Relaxed structures: Pm-3m HfIr3(100) on C2/m Lu2Si2O7(110)

5 cells of HfIr3(100) on 3 of Lu2Si2O7(110), with [011] along [1-10]; the film is strained by +3.5% and −3.5% in the plane and +0.4% along its normal. The learned potential PET-MAD placed the film on the substrate, for up to three pairs of terminations. DFT then relaxed up to 6 Å on each side of the interface, with the rest of the substrate held and the rest of the film rigid, and the same atoms of each slab alone.

The interface (15 Hf, 45 Ir, 24 Lu, 84 O and 24 Si atoms), relaxed in r2SCAN+rVV10:
192
Lattice="-0.7044 5.4596 0 -14.0981 0 0 0 0 46.08" pbc="T T F"
O -9.791 2.679 7.1
O -5.091 2.679 7.1
O -0.392 2.679 7.1
O -11.341 0.365 7.355
O -6.642 0.365 7.355
O -1.942 0.365 7.355
Lu -12.996 3.997 7.756
Lu -8.296 3.997 7.756
Lu -3.597 3.997 7.756
Si -10.634 1.651 8.014
Si -5.934 1.651 8.014
Si -1.235 1.651 8.014
O -11.751 2.632 8.775
O -7.052 2.632 8.775
O -2.353 2.632 8.775
O -9.676 1.124 9.264
O -4.977 1.124 9.264
O -0.277 1.124 9.264
O -13.685 4.348 9.706
O -8.986 4.348 9.706
O -4.287 4.348 9.706
Si -13.858 0.084 10.398
Si -9.158 0.084 10.398
Si -4.459 0.084 10.398
Lu -12.24 2.991 10.865
Lu -7.541 2.991 10.865
Lu -2.841 2.991 10.865
O -11.105 4.867 11.191
O -6.406 4.867 11.191
O -1.707 4.867 11.191
O -12.95 0.999 11.394
O -8.251 0.999 11.394
O -3.551 0.999 11.394
O -10.817 2.264 12.475
O -6.118 2.264 12.475
O -1.418 2.264 12.475
O -13.382 3.923 12.494
O -8.682 3.923 12.494
O -3.983 3.923 12.494
Lu -11.512 0.255 12.912
Lu -6.812 0.255 12.912
Lu -2.113 0.255 12.912
Si -9.89 3.274 13.36
Si -5.191 3.274 13.36
Si -0.491 3.274 13.36
O -10.817 4.406 14.082
O -6.118 4.406 14.082
O -1.418 4.406 14.082
O -13.861 2.402 14.522
O -9.162 2.402 14.522
O -4.463 2.402 14.522
O -12.206 0.399 14.962
O -7.507 0.399 14.962
O -2.808 0.399 14.962
Si -13.134 1.531 15.684
Si -8.434 1.531 15.684
Si -3.735 1.531 15.684
Lu -11.512 4.549 16.133
Lu -6.812 4.549 16.133
Lu -2.113 4.549 16.133
O -9.642 0.881 16.55
O -4.942 0.881 16.55
O -0.243 0.881 16.55
O -12.206 2.541 16.569
O -7.507 2.541 16.569
O -2.808 2.541 16.569
O -10.113 3.792 17.717
O -5.413 3.792 17.717
O -0.714 3.792 17.717
O -12.677 5.452 17.736
O -7.978 5.452 17.736
O -3.279 5.452 17.736
Lu -10.807 1.784 18.153
Lu -6.108 1.784 18.153
Lu -1.409 1.784 18.153
Si -13.885 4.802 18.602
Si -9.185 4.802 18.602
Si -4.486 4.802 18.602
O -14.108 0.475 19.323
O -9.408 0.475 19.323
O -4.709 0.475 19.323
O -13.157 3.931 19.763
O -8.458 3.931 19.763
O -3.758 3.931 19.763
O -11.502 1.927 20.203
O -6.803 1.927 20.203
O -2.103 1.927 20.203
Si -12.429 3.06 20.925
Si -7.73 3.06 20.925
Si -3.031 3.06 20.925
Lu -10.103 0.618 21.374
Lu -5.404 0.618 21.374
Lu -0.704 0.618 21.374
O -13.637 2.41 21.791
O -8.938 2.41 21.791
O -4.238 2.41 21.791
O -11.502 4.07 21.81
O -6.803 4.07 21.81
O -2.103 4.07 21.81
O -9.353 5.367 22.82
O -4.718 5.319 22.934
O -6.598 1.586 22.962
O -14.113 5.348 23.014
O -1.841 1.449 23.092
O -11.218 1.464 23.08
Lu -10.058 3.368 23.287
Lu -5.367 3.297 23.407
Lu -0.723 3.317 23.427
Si -7.814 0.909 23.811
Si -3.089 0.789 23.912
Si -12.511 0.923 23.897
O -13.33 2.175 24.528
O -4.006 1.931 24.627
O -8.795 1.974 24.596
O -7.689 5.411 24.839
O -3.224 5.186 25.034
O -10.49 4.209 25.153
O -12.047 0.125 25.275
O -6.211 3.295 25.418
O -1.246 3.508 25.521
Si -7.11 4.505 26.035
Si -11.564 4.913 26.139
Si -2.31 4.53 26.228
Lu -9.828 2.606 26.491
Lu -4.944 2.023 26.652
Lu -13.935 2.315 26.677
O -0.723 0.267 26.931
O -11.992 3.535 26.946
O -8.348 4.004 26.925
O -6.116 5.385 26.959
O -10.183 0.572 27.12
O -3.317 3.601 27.154
Hf -0.123 0.14 29.048
Ir -8.964 3.82 29.022
Ir -11.579 0.849 29.104
Hf -3.071 2.659 29.127
Hf -6.24 4.74 29.062
Hf -8.692 1.124 29.189
Hf -11.766 3.578 29.157
Ir -3.593 5.398 29.173
Ir -5.908 2.031 29.287
Ir -14.454 2.926 29.305
Ir -10.553 5.132 31.042
Ir -7.092 0.236 31.076
Ir -4.357 0.872 31.111
Ir -1.619 1.361 31.114
Ir -12.908 1.874 31.132
Ir -10.183 2.412 31.068
Ir -7.501 2.999 31.129
Ir -4.705 3.617 31.096
Ir -1.974 4.131 31.08
Ir -13.303 4.644 31.108
Hf -0.059 0.281 33.087
Ir -11.392 0.801 33.091
Hf -8.657 1.352 33.068
Ir -5.916 1.934 33.074
Hf -3.163 2.478 33.075
Ir -0.414 3.007 33.071
Hf -11.758 3.527 33.069
Ir -9.012 4.086 33.086
Hf -6.261 4.659 33.079
Ir -3.518 5.204 33.1
Ir -7.109 0.276 35.037
Ir -1.611 1.368 35.037
Ir -10.211 2.46 35.037
Ir -4.712 3.552 35.037
Ir -13.312 4.644 35.037
Ir -4.359 0.821 35.054
Ir -12.958 1.913 35.054
Ir -7.46 3.005 35.054
Ir -1.962 4.097 35.054
Ir -10.561 5.189 35.054
Hf -0.059 0.279 36.998
Ir -11.409 0.823 37.036
Hf -8.659 1.371 36.998
Ir -5.911 1.915 37.036
Hf -3.16 2.463 36.998
Ir -0.412 3.007 37.036
Hf -11.76 3.554 36.998
Ir -9.012 4.099 37.036
Hf -6.262 4.646 36.998
Ir -3.514 5.191 37.036
Ir -7.109 0.271 38.887
Ir -4.359 0.822 38.898
Ir -1.611 1.363 38.887
Ir -12.959 1.914 38.898
Ir -10.211 2.455 38.887
Ir -7.46 3.006 38.898
Ir -4.712 3.547 38.887
Ir -1.962 4.098 38.898
Ir -13.312 4.639 38.887
Ir -10.562 5.19 38.898

The strained slab of Pm-3m HfIr3(100) alone (15 Hf and 45 Ir atoms), relaxed in r2SCAN+rVV10:
60
Lattice="-0.7044 5.4596 0 -14.0981 0 0 0 0 23.04" pbc="T T F"
Hf -0.132 0.333 6.683
Ir -11.48 0.878 6.695
Hf -8.731 1.425 6.683
Ir -5.982 1.97 6.695
Hf -3.233 2.517 6.683
Ir -0.483 3.062 6.695
Hf -11.833 3.609 6.683
Ir -9.083 4.154 6.695
Hf -6.334 4.701 6.683
Ir -3.585 5.246 6.695
Ir -7.18 0.333 8.596
Ir -4.431 0.879 8.595
Ir -1.682 1.425 8.596
Ir -13.031 1.97 8.595
Ir -10.282 2.516 8.596
Ir -7.532 3.062 8.595
Ir -4.783 3.608 8.596
Ir -2.034 4.154 8.595
Ir -13.383 4.7 8.596
Ir -10.634 5.246 8.595
Hf -0.131 0.333 10.58
Ir -11.48 0.878 10.574
Hf -8.731 1.425 10.58
Ir -5.982 1.97 10.574
Hf -3.233 2.517 10.58
Ir -0.483 3.062 10.574
Hf -11.832 3.608 10.58
Ir -9.083 4.154 10.574
Hf -6.334 4.7 10.58
Ir -3.585 5.246 10.574
Ir -7.181 0.333 12.531
Ir -4.43 0.878 12.547
Ir -1.682 1.425 12.531
Ir -13.03 1.97 12.547
Ir -10.282 2.517 12.531
Ir -7.531 3.062 12.547
Ir -4.784 3.609 12.531
Ir -2.033 4.154 12.547
Ir -13.383 4.701 12.531
Ir -10.633 5.246 12.547
Hf -0.131 0.336 14.491
Ir -11.48 0.88 14.529
Hf -8.73 1.427 14.491
Ir -5.982 1.972 14.529
Hf -3.232 2.519 14.491
Ir -0.484 3.064 14.529
Hf -11.832 3.611 14.491
Ir -9.083 4.156 14.529
Hf -6.333 4.703 14.491
Ir -3.585 5.248 14.529
Ir -7.181 0.328 16.38
Ir -4.43 0.879 16.392
Ir -1.682 1.42 16.38
Ir -13.03 1.971 16.392
Ir -10.282 2.512 16.38
Ir -7.531 3.063 16.392
Ir -4.784 3.604 16.38
Ir -2.033 4.155 16.392
Ir -13.383 4.696 16.38
Ir -10.633 5.247 16.392

The interface (15 Hf, 45 Ir, 24 Lu, 84 O and 24 Si atoms), relaxed in r2SCAN+rVV10:
192
Lattice="-0.7044 5.4596 0 -14.0981 0 0 0 0 44.8" pbc="T T F"
O -9.791 2.679 6.506
O -5.091 2.679 6.506
O -0.392 2.679 6.506
O -11.341 0.365 6.762
O -6.642 0.365 6.762
O -1.942 0.365 6.762
Lu -12.996 3.997 7.163
Lu -8.296 3.997 7.163
Lu -3.597 3.997 7.163
Si -10.634 1.651 7.421
Si -5.934 1.651 7.421
Si -1.235 1.651 7.421
O -11.751 2.632 8.182
O -7.052 2.632 8.182
O -2.353 2.632 8.182
O -9.676 1.124 8.671
O -4.977 1.124 8.671
O -0.277 1.124 8.671
O -13.685 4.348 9.113
O -8.986 4.348 9.113
O -4.287 4.348 9.113
Si -13.858 0.084 9.805
Si -9.158 0.084 9.805
Si -4.459 0.084 9.805
Lu -12.24 2.991 10.272
Lu -7.541 2.991 10.272
Lu -2.841 2.991 10.272
O -11.105 4.867 10.598
O -6.406 4.867 10.598
O -1.707 4.867 10.598
O -12.95 0.999 10.801
O -8.251 0.999 10.801
O -3.551 0.999 10.801
O -10.817 2.264 11.882
O -6.118 2.264 11.882
O -1.418 2.264 11.882
O -13.382 3.923 11.901
O -8.682 3.923 11.901
O -3.983 3.923 11.901
Lu -11.512 0.255 12.319
Lu -6.812 0.255 12.319
Lu -2.113 0.255 12.319
Si -9.89 3.274 12.767
Si -5.191 3.274 12.767
Si -0.491 3.274 12.767
O -10.817 4.406 13.489
O -6.118 4.406 13.489
O -1.418 4.406 13.489
O -13.861 2.402 13.929
O -9.162 2.402 13.929
O -4.463 2.402 13.929
O -12.206 0.399 14.369
O -7.507 0.399 14.369
O -2.808 0.399 14.369
Si -13.134 1.531 15.091
Si -8.434 1.531 15.091
Si -3.735 1.531 15.091
Lu -11.512 4.549 15.539
Lu -6.812 4.549 15.539
Lu -2.113 4.549 15.539
O -9.642 0.881 15.957
O -4.942 0.881 15.957
O -0.243 0.881 15.957
O -12.206 2.541 15.976
O -7.507 2.541 15.976
O -2.808 2.541 15.976
O -10.113 3.792 17.123
O -5.413 3.792 17.123
O -0.714 3.792 17.123
O -12.677 5.452 17.142
O -7.978 5.452 17.142
O -3.279 5.452 17.142
Lu -10.807 1.784 17.56
Lu -6.108 1.784 17.56
Lu -1.409 1.784 17.56
Si -13.885 4.802 18.009
Si -9.185 4.802 18.009
Si -4.486 4.802 18.009
O -14.108 0.475 18.73
O -9.408 0.475 18.73
O -4.709 0.475 18.73
O -13.157 3.931 19.17
O -8.458 3.931 19.17
O -3.758 3.931 19.17
O -11.502 1.927 19.61
O -6.803 1.927 19.61
O -2.103 1.927 19.61
Si -12.429 3.06 20.332
Si -7.73 3.06 20.332
Si -3.031 3.06 20.332
Lu -10.103 0.618 20.781
Lu -5.404 0.618 20.781
Lu -0.704 0.618 20.781
O -13.637 2.41 21.198
O -8.938 2.41 21.198
O -4.238 2.41 21.198
O -11.502 4.07 21.217
O -6.803 4.07 21.217
O -2.103 4.07 21.217
O -9.379 5.298 22.153
O -4.685 5.338 22.224
O -11.256 1.557 22.389
O -14.098 5.339 22.384
O -6.49 1.433 22.511
O -1.866 1.535 22.463
Lu -10.038 3.312 22.788
Lu -5.341 3.335 22.76
Lu -0.684 3.32 22.835
Si -7.781 0.718 23.18
Si -3.102 0.808 23.241
Si -12.431 0.863 23.27
O -8.654 1.853 23.936
O -4.034 1.878 24.061
O -13.338 1.98 24.058
O -8.068 4.92 24.185
O -3.142 5.138 24.203
O -12.286 5.364 24.294
O -5.698 3.937 24.77
O -10.667 3.361 24.885
O -1.167 3.713 24.961
Si -7.03 4.602 25.41
Si -11.523 4.605 25.508
Si -2.348 4.697 25.548
Lu -9.258 2.14 25.971
Lu -4.906 2.317 26.027
Lu -14.024 2.395 26.092
O -6.14 0.533 26.208
O -9.77 0.117 26.262
O -1.073 0.582 26.264
O -7.534 3.338 26.308
O -3.369 3.775 26.416
O -12.69 4.046 26.465
Ir -6.524 0.389 28.435
Ir -1.14 1.245 28.45
Ir -7.022 3.117 28.443
Ir -4.093 3.707 28.443
Ir -10.064 5.305 28.449
Ir -3.785 0.877 28.51
Ir -12.382 1.859 28.531
Ir -12.807 4.594 28.502
Ir -9.74 2.538 28.615
Ir -1.404 4.056 28.554
Ir -8.079 1.399 30.346
Hf -5.363 1.972 30.348
Ir -5.735 4.661 30.335
Ir -13.598 0.257 30.377
Ir -2.607 2.463 30.377
Hf -13.976 2.964 30.394
Ir -11.257 3.625 30.438
Hf -8.474 4.173 30.402
Hf -10.848 0.84 30.452
Hf -2.968 5.196 30.484
Ir -6.565 0.313 32.374
Ir -3.834 0.852 32.366
Ir -1.072 1.38 32.386
Ir -12.427 1.936 32.381
Ir -9.657 2.497 32.364
Ir -6.914 3.042 32.366
Ir -4.177 3.573 32.371
Ir -1.417 4.106 32.381
Ir -12.784 4.671 32.392
Ir -10.017 5.226 32.387
Hf -10.872 0.85 34.318
Hf -5.374 1.941 34.318
Hf -13.973 3.033 34.318
Hf -8.475 4.125 34.318
Hf -2.977 5.217 34.318
Ir -13.618 0.304 34.356
Ir -8.12 1.396 34.356
Ir -2.621 2.488 34.356
Ir -11.221 3.58 34.356
Ir -5.723 4.672 34.356
Ir -6.567 0.301 36.348
Ir -3.818 0.849 36.317
Ir -1.069 1.393 36.348
Ir -12.417 1.941 36.317
Ir -9.669 2.485 36.348
Ir -6.919 3.033 36.317
Ir -4.17 3.577 36.348
Ir -1.421 4.125 36.317
Ir -12.77 4.669 36.348
Ir -10.02 5.217 36.317
Ir -13.616 0.299 38.252
Hf -10.87 0.849 38.258
Ir -8.117 1.391 38.252
Hf -5.372 1.941 38.258
Ir -2.619 2.483 38.252
Hf -13.971 3.033 38.258
Ir -11.219 3.575 38.252
Hf -8.473 4.125 38.258
Ir -5.72 4.667 38.252
Hf -2.975 5.217 38.258

The strained slab of Pm-3m HfIr3(100) alone (15 Hf and 45 Ir atoms), relaxed in r2SCAN+rVV10:
60
Lattice="-0.7044 5.4596 0 -14.0981 0 0 0 0 23.04" pbc="T T F"
Ir -6.541 0.318 6.642
Ir -3.791 0.862 6.644
Ir -1.042 1.41 6.642
Ir -12.389 1.954 6.644
Ir -9.643 2.501 6.642
Ir -6.892 3.046 6.644
Ir -4.143 3.594 6.642
Ir -1.394 4.138 6.644
Ir -12.744 4.685 6.642
Ir -9.992 5.23 6.644
Ir -13.588 0.318 8.538
Hf -10.839 0.864 8.536
Ir -8.09 1.41 8.538
Hf -5.341 1.956 8.536
Ir -2.592 2.502 8.538
Hf -13.941 3.048 8.537
Ir -11.191 3.594 8.538
Hf -8.442 4.139 8.537
Ir -5.693 4.686 8.538
Hf -2.944 5.232 8.537
Ir -6.54 0.318 10.506
Ir -3.79 0.864 10.512
Ir -1.042 1.41 10.506
Ir -12.39 1.956 10.512
Ir -9.641 2.502 10.506
Ir -6.892 3.048 10.512
Ir -4.143 3.594 10.506
Ir -1.393 4.14 10.512
Ir -12.743 4.686 10.506
Ir -9.993 5.232 10.512
Ir -13.588 0.319 12.49
Hf -10.842 0.864 12.452
Ir -8.089 1.411 12.49
Hf -5.343 1.956 12.452
Ir -2.591 2.502 12.49
Hf -13.943 3.048 12.452
Ir -11.191 3.594 12.49
Hf -8.445 4.14 12.452
Ir -5.692 4.686 12.49
Hf -2.946 5.232 12.452
Ir -6.537 0.316 14.483
Ir -3.787 0.864 14.452
Ir -1.039 1.407 14.483
Ir -12.387 1.955 14.452
Ir -9.639 2.499 14.483
Ir -6.889 3.047 14.452
Ir -4.14 3.591 14.483
Ir -1.39 4.139 14.452
Ir -12.74 4.683 14.483
Ir -9.99 5.231 14.452
Ir -13.585 0.314 16.387
Hf -10.84 0.864 16.392
Ir -8.087 1.406 16.387
Hf -5.341 1.956 16.392
Ir -2.589 2.498 16.387
Hf -13.941 3.048 16.392
Ir -11.188 3.59 16.387
Hf -8.443 4.14 16.392
Ir -5.69 4.682 16.387
Hf -2.945 5.232 16.392
